Relaxed structures from a DFT study of the midpoint of the slip by 1/2[1-11] on (110) in a random bcc W0.25Ta0.75 alloy

They can include metastable forms and reference structures, such as a clean host or a free molecule. Learned potentials proposed many of the starting structures, and made any amorphous part.

The alloy (54 Ta and 18 W atoms), relaxed in r2SCAN with the slip held at 50% of its length:
72
Lattice="7.541 -5.3323 0 1.8853 10.6646 0 -1.4139 0 14.0212" pbc="T T T"
W 7.001 -4.016 1.297
Ta 3.316 -1.379 1.287
Ta 6.154 -1.38 1.265
Ta 2.295 1.308 1.294
Ta 5.217 1.305 1.288
Ta 8.12 1.402 1.332
Ta 1.422 4 1.261
Ta 4.214 3.98 1.346
Ta 7.042 4.066 1.302
W 3.365 6.671 1.313
W 6.101 6.661 1.275
Ta 2.35 9.334 1.33
Ta 5.184 -2.703 3.602
Ta 4.22 -0.011 3.629
Ta 7.062 -0.02 3.613
Ta 6.134 2.645 3.607
Ta 0.497 2.667 3.572
Ta 2.366 5.341 3.594
Ta 5.231 5.333 3.637
W 8.028 5.319 3.625
W 1.4 8.02 3.646
Ta 4.203 8.009 3.645
Ta 1.384 0.017 3.65
W 3.303 2.661 3.656
Ta 7.091 -4.001 5.895
W 3.295 -1.297 5.933
Ta 6.112 -1.324 5.933
W 2.359 1.318 5.89
Ta 8.021 1.328 5.945
Ta 5.144 1.355 5.937
Ta 1.45 3.961 5.918
W 4.243 3.989 5.903
Ta 7.035 4.031 5.904
Ta 3.318 6.584 5.925
Ta 6.123 6.726 5.931
Ta 2.352 9.278 5.93
Ta 1.459 0.045 8.197
W 4.257 -0.01 8.219
W 7.03 -0.005 8.23
Ta 3.317 2.637 8.179
Ta 6.185 2.64 8.246
Ta 5.179 5.325 8.242
Ta 8.042 5.324 8.245
W 1.42 8.006 8.234
Ta 4.204 8.008 8.2
Ta 5.145 -2.658 8.257
Ta 0.449 2.709 8.281
Ta 2.306 5.337 8.277
Ta 3.307 -1.334 10.494
Ta 6.18 -1.335 10.535
W -0.51 1.327 10.525
Ta 5.155 1.329 10.525
Ta 2.297 1.365 10.536
W 1.425 4.009 10.546
Ta 7.034 4.025 10.533
Ta 0.494 6.657 10.505
W 6.153 6.672 10.537
Ta 2.329 9.355 10.493
Ta 4.198 4 10.556
Ta 3.362 6.692 10.556
W 5.143 -2.685 12.824
Ta 4.268 -0.034 12.831
Ta 0.388 2.638 12.807
W 5.179 5.378 12.834
W 4.335 7.978 12.845
Ta 1.427 -0.055 12.86
Ta 7.084 0.052 12.881
Ta 3.257 2.63 12.893
Ta 6.126 2.724 12.869
Ta 2.407 5.331 12.872
Ta 7.957 5.36 12.869
Ta 1.505 8.01 12.892

The alloy (54 Ta and 18 W atoms), relaxed in r2SCAN with the slip held at 50% of its length:
72
Lattice="7.541 -5.3323 0 1.8853 10.6646 0 0.4713 -1.3331 14.0179" pbc="T T T"
W 5.653 -4.005 1.063
Ta 4.707 -1.431 1.139
Ta 7.555 -1.421 1.122
W 0.931 1.329 1.099
Ta 2.828 3.985 1.137
Ta 5.654 4.082 1.138
W 4.733 6.692 1.12
Ta 1.859 -1.317 1.184
Ta 3.77 1.285 1.179
Ta 6.602 1.334 1.209
Ta 8.474 4.066 1.187
Ta 1.944 6.688 1.181
Ta 7.081 -4.066 3.522
Ta 3.275 -1.304 3.638
Ta 6.101 -1.3 3.608
Ta 2.357 1.348 3.577
Ta 8.021 1.312 3.637
Ta 1.402 3.991 3.603
Ta 4.241 4.012 3.588
Ta 7.089 3.969 3.644
W 3.31 6.702 3.613
Ta 6.122 6.688 3.566
W 2.368 9.245 3.64
W 5.184 1.35 3.68
Ta 7.998 -2.664 5.935
W 5.178 -2.634 5.93
Ta 1.445 -0.003 5.923
W 4.24 -0.015 5.918
Ta 3.331 2.627 5.941
W 6.125 2.665 5.934
Ta 8.922 2.694 5.928
Ta 5.207 5.261 5.924
Ta 8.016 5.397 5.933
Ta 4.245 7.944 5.938
Ta 7.022 0.02 5.961
Ta 2.356 5.324 5.97
W 6.148 -1.352 8.219
Ta 3.351 -1.291 8.193
Ta 5.202 1.306 8.189
Ta 8.068 1.311 8.248
W 1.37 3.99 8.232
Ta 7.058 3.998 8.241
W 3.305 6.672 8.219
Ta 6.094 6.676 8.185
Ta 2.384 9.327 8.237
Ta 7.034 -3.991 8.252
Ta 2.333 1.371 8.289
Ta 4.185 4.009 8.274
Ta 5.196 -2.679 10.52
W 1.383 -0.006 10.538
Ta 7.041 -0.01 10.545
Ta 8.916 2.692 10.545
Ta 2.368 5.318 10.51
Ta 4.216 8.033 10.494
Ta 8.063 -2.681 10.561
Ta 4.196 0.031 10.551
W 3.31 2.676 10.563
Ta 6.082 2.674 10.578
W 8.034 5.339 10.563
Ta 5.241 5.378 10.57
W 7.034 -4.007 12.817
Ta 3.33 -1.404 12.842
Ta 2.327 1.313 12.816
Ta 4.258 3.996 12.839
W 7.069 4.042 12.829
W 6.149 6.643 12.839
Ta 3.327 6.69 12.83
Ta 2.345 9.378 12.827
Ta 6.16 -1.373 12.855
Ta 5.184 1.294 12.878
Ta 8.004 1.38 12.86
Ta 1.43 4.041 12.875

The alloy (54 Ta and 18 W atoms), relaxed in r2SCAN with the slip held at 50% of its length:
72
Lattice="7.541 -5.3323 0 1.8853 10.6646 0 -0.4713 1.3331 14.0185" pbc="T T T"
Ta 4.727 -1.375 1.128
Ta 7.561 -1.395 1.114
W 0.924 1.312 1.144
Ta 6.605 1.315 1.131
Ta 2.825 4.016 1.113
Ta 5.639 4.026 1.14
Ta 8.471 4.031 1.148
W 4.745 6.682 1.106
W 7.549 6.651 1.086
Ta 3.74 1.326 1.169
Ta 1.926 6.696 1.154
Ta 3.768 9.331 1.16
Ta 6.604 -2.764 3.441
Ta 1.913 2.648 3.437
Ta 6.627 5.337 3.432
Ta 3.801 5.393 3.439
Ta 5.633 7.974 3.414
W 1.904 10.604 3.437
Ta 2.835 -0.011 3.51
Ta 5.636 0.023 3.511
W 4.688 2.699 3.456
Ta 7.509 2.651 3.466
Ta 0.946 5.324 3.478
W 2.799 8.063 3.472
Ta 5.172 -2.541 5.891
Ta 1.382 -0.07 5.93
W 3.305 2.579 5.909
Ta 0.495 2.674 5.92
Ta 6.076 2.732 5.921
Ta 2.408 5.218 5.92
W 5.203 5.328 5.914
Ta 7.988 5.39 5.89
Ta 4.239 7.89 5.886
W 4.239 0.073 5.972
Ta 7.085 0.058 5.962
Ta 1.41 7.951 5.951
Ta 7.095 -4.002 8.241
Ta 3.256 -1.33 8.211
W 7.975 1.332 8.245
Ta 2.403 1.361 8.215
Ta 4.27 3.961 8.212
Ta 7.119 3.984 8.248
W 2.361 9.335 8.226
Ta 6.077 -1.318 8.273
W 5.206 1.325 8.254
Ta 1.394 4.035 8.301
Ta 3.254 6.664 8.282
Ta 6.123 6.679 8.251
Ta 1.387 0.034 10.494
Ta 4.249 -0.014 10.531
W 0.437 2.662 10.541
Ta 6.096 2.654 10.541
Ta 7.975 5.365 10.536
Ta 1.43 7.987 10.491
W 5.205 -2.66 10.57
Ta 7.119 -0.017 10.56
Ta 3.249 2.699 10.553
W 2.369 5.341 10.559
Ta 5.144 5.34 10.567
Ta 4.303 8.041 10.572
Ta 1.375 3.971 12.838
Ta 2.382 9.355 12.837
Ta 7.066 -3.948 12.853
W 3.322 -1.362 12.87
W 6.094 -1.352 12.853
Ta 2.383 1.272 12.858
Ta 5.209 1.289 12.864
Ta 8.03 1.371 12.878
Ta 4.233 3.967 12.891
Ta 7.066 4.051 12.858
Ta 3.322 6.671 12.855
W 6.135 6.71 12.854

The alloy (54 Ta and 18 W atoms), relaxed in r2SCAN with the slip held at 50% of its length:
72
Lattice="7.541 -5.3323 0 1.8853 10.6646 0 1.4139 0 14.0147" pbc="T T T"
Ta 4.715 -1.377 1.132
Ta 7.555 -1.385 1.117
Ta 6.607 1.325 1.143
Ta 2.827 4.001 1.127
W 4.757 6.674 1.135
W 7.542 6.659 1.111
W 0.915 1.308 1.162
Ta 3.742 1.33 1.174
Ta 5.639 4.025 1.162
Ta 8.475 4.046 1.175
Ta 1.944 6.699 1.19
Ta 3.763 9.311 1.183
Ta 6.604 -2.7 3.413
Ta 5.627 0 3.447
Ta 8.471 -0.026 3.45
Ta 1.92 2.663 3.415
Ta 7.531 2.654 3.446
Ta 3.793 5.35 3.424
Ta 6.662 5.343 3.45
W 9.446 5.323 3.435
Ta 2.786 0.001 3.468
W 4.714 2.676 3.459
W 2.806 8.011 3.474
Ta 5.617 7.982 3.455
W 4.683 -1.325 5.706
W 3.768 1.325 5.728
Ta 7.481 -1.318 5.794
Ta 1.002 1.34 5.764
Ta 6.524 1.338 5.784
Ta 2.879 3.991 5.797
W 5.661 3.993 5.751
Ta 8.431 4.008 5.781
Ta 1.883 6.648 5.768
Ta 4.746 6.615 5.801
Ta 7.572 6.72 5.779
Ta 3.797 9.276 5.788
Ta 4.351 0.037 8.148
Ta 5.081 -2.65 8.187
Ta 1.453 0.009 8.245
Ta 6.178 2.676 8.214
Ta 9.047 2.683 8.232
W 2.292 5.3 8.236
W 4.227 7.984 8.245
Ta 7.939 -2.673 8.251
W 7.154 0.022 8.254
Ta 3.276 2.65 8.261
Ta 5.082 5.293 8.264
Ta 7.994 5.363 8.266
Ta 6.134 -1.352 10.545
Ta 3.282 -1.29 10.509
W 2.327 1.333 10.544
Ta 5.138 1.356 10.549
Ta 3.312 6.658 10.531
W 7.087 -3.996 10.591
Ta 8.999 -1.362 10.573
Ta 8.002 1.325 10.554
W 4.239 4.006 10.567
Ta 7.029 4.017 10.578
Ta 9.871 4.027 10.56
Ta 6.166 6.712 10.585
W 7.973 -2.684 12.849
Ta 7.092 -0.039 12.848
Ta 3.261 2.636 12.828
Ta 4.273 8.02 12.843
W 5.207 -2.692 12.869
Ta 4.269 -0.066 12.851
Ta 1.41 0.048 12.854
Ta 6.118 2.632 12.873
Ta 8.949 2.722 12.859
Ta 5.21 5.334 12.861
Ta 2.377 5.373 12.867
W 8.019 5.378 12.853

The alloy (54 Ta and 18 W atoms), relaxed in r2SCAN with the slip held at 50% of its length:
72
Lattice="7.541 -5.3323 0 1.8853 10.6646 0 -1.4139 0 14.0193" pbc="T T T"
W 5.654 -4.006 1.124
Ta 4.713 -1.374 1.135
Ta 7.555 -1.382 1.111
Ta 6.603 1.327 1.125
Ta 2.833 3.996 1.121
W 4.759 6.677 1.137
Ta 1.876 -1.352 1.188
W 0.915 1.308 1.17
Ta 3.744 1.329 1.173
Ta 5.643 4.026 1.154
Ta 8.471 4.044 1.18
Ta 1.944 6.694 1.164
Ta 6.591 -2.708 3.433
Ta 7.54 2.647 3.447
Ta 1.906 2.662 3.414
Ta 0.927 5.314 3.446
Ta 3.783 5.355 3.42
Ta 3.738 -2.669 3.475
W 0.021 -0.012 3.458
Ta 2.806 0.007 3.499
Ta 5.633 -0.012 3.463
W 4.72 2.669 3.487
Ta 6.646 5.34 3.473
W 2.814 8.019 3.478
Ta 0.975 1.32 5.74
W 3.791 1.318 5.725
Ta 2.858 3.969 5.746
W 5.659 3.999 5.739
Ta 8.457 4.032 5.742
Ta 5.639 -3.948 5.789
Ta 1.907 -1.378 5.779
W 4.701 -1.317 5.773
Ta 7.502 -1.334 5.764
Ta 6.564 1.357 5.758
Ta 4.722 6.597 5.767
Ta 1.884 6.667 5.751
Ta 4.762 2.68 8.019
Ta 3.708 -2.684 8.11
Ta 6.563 -2.708 8.116
Ta 0.052 0.003 8.085
W 5.707 -0.013 8.055
Ta 2.938 0.07 8.079
Ta 1.879 2.722 8.087
Ta 7.635 2.655 8.081
W 0.845 5.294 8.061
Ta 3.634 5.338 8.095
Ta 6.544 5.314 8.104
W 2.84 8.024 8.077
Ta 5.146 1.312 10.494
Ta 2.227 1.352 10.536
W 1.425 4.029 10.544
Ta 4.187 4.015 10.54
Ta 7.016 3.967 10.537
Ta 0.537 6.628 10.523
Ta 2.321 9.357 10.534
Ta 3.312 -1.316 10.56
Ta 6.192 -1.334 10.553
W -0.562 1.308 10.563
W 6.196 6.687 10.602
Ta 3.426 6.758 10.558
W 5.155 -2.677 12.88
Ta 1.429 -0.053 12.88
Ta 4.266 -0.03 12.859
Ta 7.095 0.03 12.864
Ta 0.431 2.641 12.868
Ta 3.281 2.638 12.878
Ta 6.104 2.712 12.863
Ta 2.414 5.341 12.872
W 5.198 5.368 12.878
Ta 7.986 5.368 12.887
Ta 1.439 8.016 12.853
W 4.277 7.972 12.889

The alloy (54 Ta and 18 W atoms), relaxed in r2SCAN with the slip held at 50% of its length:
72
Lattice="7.541 -5.3323 0 1.8853 10.6646 0 0.4713 -1.3331 14.0221" pbc="T T T"
Ta 7.557 -1.363 1.116
Ta 6.611 1.33 1.132
Ta 2.825 3.99 1.126
W 5.653 -4 1.159
Ta 1.884 -1.355 1.189
Ta 4.727 -1.371 1.153
W 0.919 1.307 1.188
Ta 3.754 1.32 1.175
Ta 5.631 4.009 1.17
Ta 8.461 4.049 1.192
Ta 1.938 6.7 1.18
W 4.749 6.673 1.171
Ta 6.594 -2.704 3.439
Ta 8.473 -0.02 3.445
Ta 7.536 2.648 3.444
Ta 1.91 2.658 3.404
Ta 3.781 5.348 3.421
W 7.561 -5.346 3.457
Ta 3.735 -2.665 3.48
Ta 2.81 0.006 3.491
Ta 5.641 -0.003 3.46
W 4.72 2.665 3.478
Ta 6.64 5.342 3.477
W 2.808 8.02 3.478
Ta 0.968 1.322 5.748
W 3.769 1.315 5.74
Ta 5.653 -3.941 5.795
Ta 1.876 -1.388 5.79
W 4.711 -1.297 5.79
Ta 7.536 -1.326 5.779
Ta 6.559 1.357 5.783
Ta 2.868 3.962 5.758
W 5.654 3.994 5.753
Ta 8.44 4.029 5.764
Ta 4.731 6.591 5.775
Ta 1.893 6.664 5.793
Ta 3.73 -2.643 8.039
Ta 2.863 0.046 8.039
W 5.67 -0.012 8.045
W 8.454 -0.009 8.05
Ta 4.733 2.644 8.012
Ta 7.563 -5.36 8.089
Ta 6.567 -2.664 8.089
Ta 7.6 2.638 8.089
Ta 1.866 2.7 8.098
Ta 6.587 5.323 8.087
Ta 3.725 5.358 8.101
W 2.832 8.008 8.071
W 5.671 -3.977 10.416
Ta 7.599 -1.378 10.355
Ta 1.86 -1.262 10.384
Ta 4.73 -1.312 10.354
W 0.876 1.327 10.403
Ta 6.561 1.279 10.364
Ta 3.697 1.41 10.393
W 2.858 4.031 10.389
Ta 5.638 3.984 10.418
Ta 1.905 6.609 10.352
Ta 4.799 6.705 10.431
Ta 8.427 4.018 10.458
Ta 3.328 -1.444 12.833
Ta 6.171 -1.405 12.819
Ta 5.151 1.279 12.833
Ta 7.999 1.46 12.831
Ta 1.466 4.071 12.822
Ta 3.331 6.71 12.844
W 7.038 -4.015 12.869
Ta 2.289 1.275 12.868
Ta 4.268 4.009 12.884
W 7.058 4.059 12.915
W 6.172 6.59 12.896
Ta 2.345 9.407 12.9
